Relaxed structures: Im-3m V(111) on Fm-3m Rb2SnCl6(111)

3 cells of V(111) on 1 of Rb2SnCl6(111), with [11-2] along [10-1]; the film is strained by −2.9% and −2.9% in the plane and +4.5% along its normal. The learned potential PET-MAD placed the film on the substrate, for up to three pairs of terminations. DFT then relaxed up to 6 Å on each side of the interface, with the rest of the substrate held and the rest of the film rigid, and the same atoms of each slab alone.

The interface (Cl24Rb8Sn4V42), relaxed in r2SCAN+rVV10:
78
Lattice="7.087 0 0 -3.5435 6.1376 0 0 0 48" pbc="T T F"
Cl 1.737 1.01 6.791
Cl 5.344 1.005 6.796
Cl 3.543 4.129 6.789
Rb 0 4.092 6.958
Sn 0.002 0 8.17
Cl -0.003 1.983 9.62
Cl -1.826 5.146 9.62
Cl 1.827 5.145 9.617
Rb 3.544 2.048 9.69
Rb 0 0 12.563
Cl 3.544 0.051 12.599
Cl 1.816 3.043 12.599
Cl 5.271 3.043 12.599
Sn 3.543 2.046 14.009
Cl 1.816 1.048 15.42
Cl 5.271 1.048 15.42
Cl 3.544 4.041 15.42
Rb 0 4.092 15.456
Rb 3.543 2.046 18.349
Cl 0 2.097 18.385
Cl -1.728 5.089 18.385
Cl 1.728 5.089 18.385
Sn 0 4.092 19.796
Rb 0 0 21.242
Cl -1.728 3.094 21.206
Cl 1.728 3.094 21.206
Cl 0 6.087 21.206
Rb 0.003 4.1 23.848
Cl 1.835 0.885 24.36
Cl 5.423 1.159 24.361
Cl 3.39 4.134 24.358
Sn 0.007 0.014 25.84
Rb 3.551 2.065 26.797
Cl 0.819 2.292 28.381
Cl -1.974 4.321 28.382
Cl 1.182 5.725 28.382
V -1.116 2.538 30.001
V 1.937 3.929 29.999
V -0.792 5.877 29.999
V 4.901 0.106 30.789
V 1.179 1.885 30.789
V 4.579 4.219 30.791
V 3.552 2.067 31.512
V 0.01 4.117 31.669
V 0.011 0.026 31.79
V 2.41 0.028 32.514
V -1.199 2.099 32.512
V 2.359 4.077 32.514
V 4.735 0.021 33.425
V 1.19 2.066 33.424
V -2.354 4.115 33.425
V 0.01 0.022 34.346
V 3.55 2.068 34.347
V 0.011 4.115 34.352
V 2.386 0.023 35.234
V -1.189 2.07 35.234
V 2.368 4.092 35.234
V 4.731 0.014 36.135
V 1.188 2.06 36.135
V -2.356 4.106 36.135
V 0.007 0.015 37.018
V 3.551 2.061 37.018
V 0.007 4.107 37.018
V 2.37 0.015 37.917
V -1.173 2.061 37.917
V 2.37 4.107 37.917
V 4.734 0.017 38.815
V 1.191 2.062 38.815
V -2.353 4.108 38.815
V 0.01 0.015 39.791
V 3.553 2.061 39.791
V 0.01 4.106 39.791
V 2.375 0.013 40.428
V -1.168 2.059 40.428
V 2.375 4.105 40.428
V 4.73 0.016 41.246
V 1.187 2.061 41.246
V -2.357 4.107 41.246

The strained slab of Im-3m V(111) alone (V42), relaxed in r2SCAN+rVV10:
42
Lattice="7.087 0 0 -3.5435 6.1376 0 0 0 25.6" pbc="T T F"
V 2.375 0.033 7.229
V -1.168 2.079 7.229
V 2.375 4.125 7.229
V 4.736 0.031 7.993
V 1.192 2.077 7.993
V -2.351 4.122 7.993
V 0.012 0.032 8.693
V 3.555 2.078 8.693
V 0.012 4.124 8.693
V 2.375 0.034 9.685
V -1.168 2.08 9.685
V 2.375 4.126 9.685
V 4.736 0.032 10.527
V 1.192 2.078 10.527
V -2.351 4.123 10.527
V 0.013 0.034 11.43
V 3.556 2.08 11.43
V 0.013 4.126 11.43
V 2.374 0.033 12.376
V -1.17 2.079 12.376
V 2.374 4.125 12.376
V 4.736 0.033 13.24
V 1.192 2.079 13.24
V -2.352 4.125 13.24
V 0.011 0.034 14.123
V 3.555 2.08 14.123
V 0.011 4.126 14.123
V 2.374 0.034 15.021
V -1.169 2.08 15.021
V 2.374 4.126 15.021
V 4.738 0.035 15.919
V 1.195 2.081 15.919
V -2.349 4.127 15.919
V 0.014 0.033 16.896
V 3.557 2.079 16.896
V 0.014 4.125 16.896
V 2.38 0.032 17.533
V -1.164 2.078 17.533
V 2.38 4.124 17.533
V 4.735 0.034 18.351
V 1.191 2.08 18.351
V -2.353 4.126 18.351
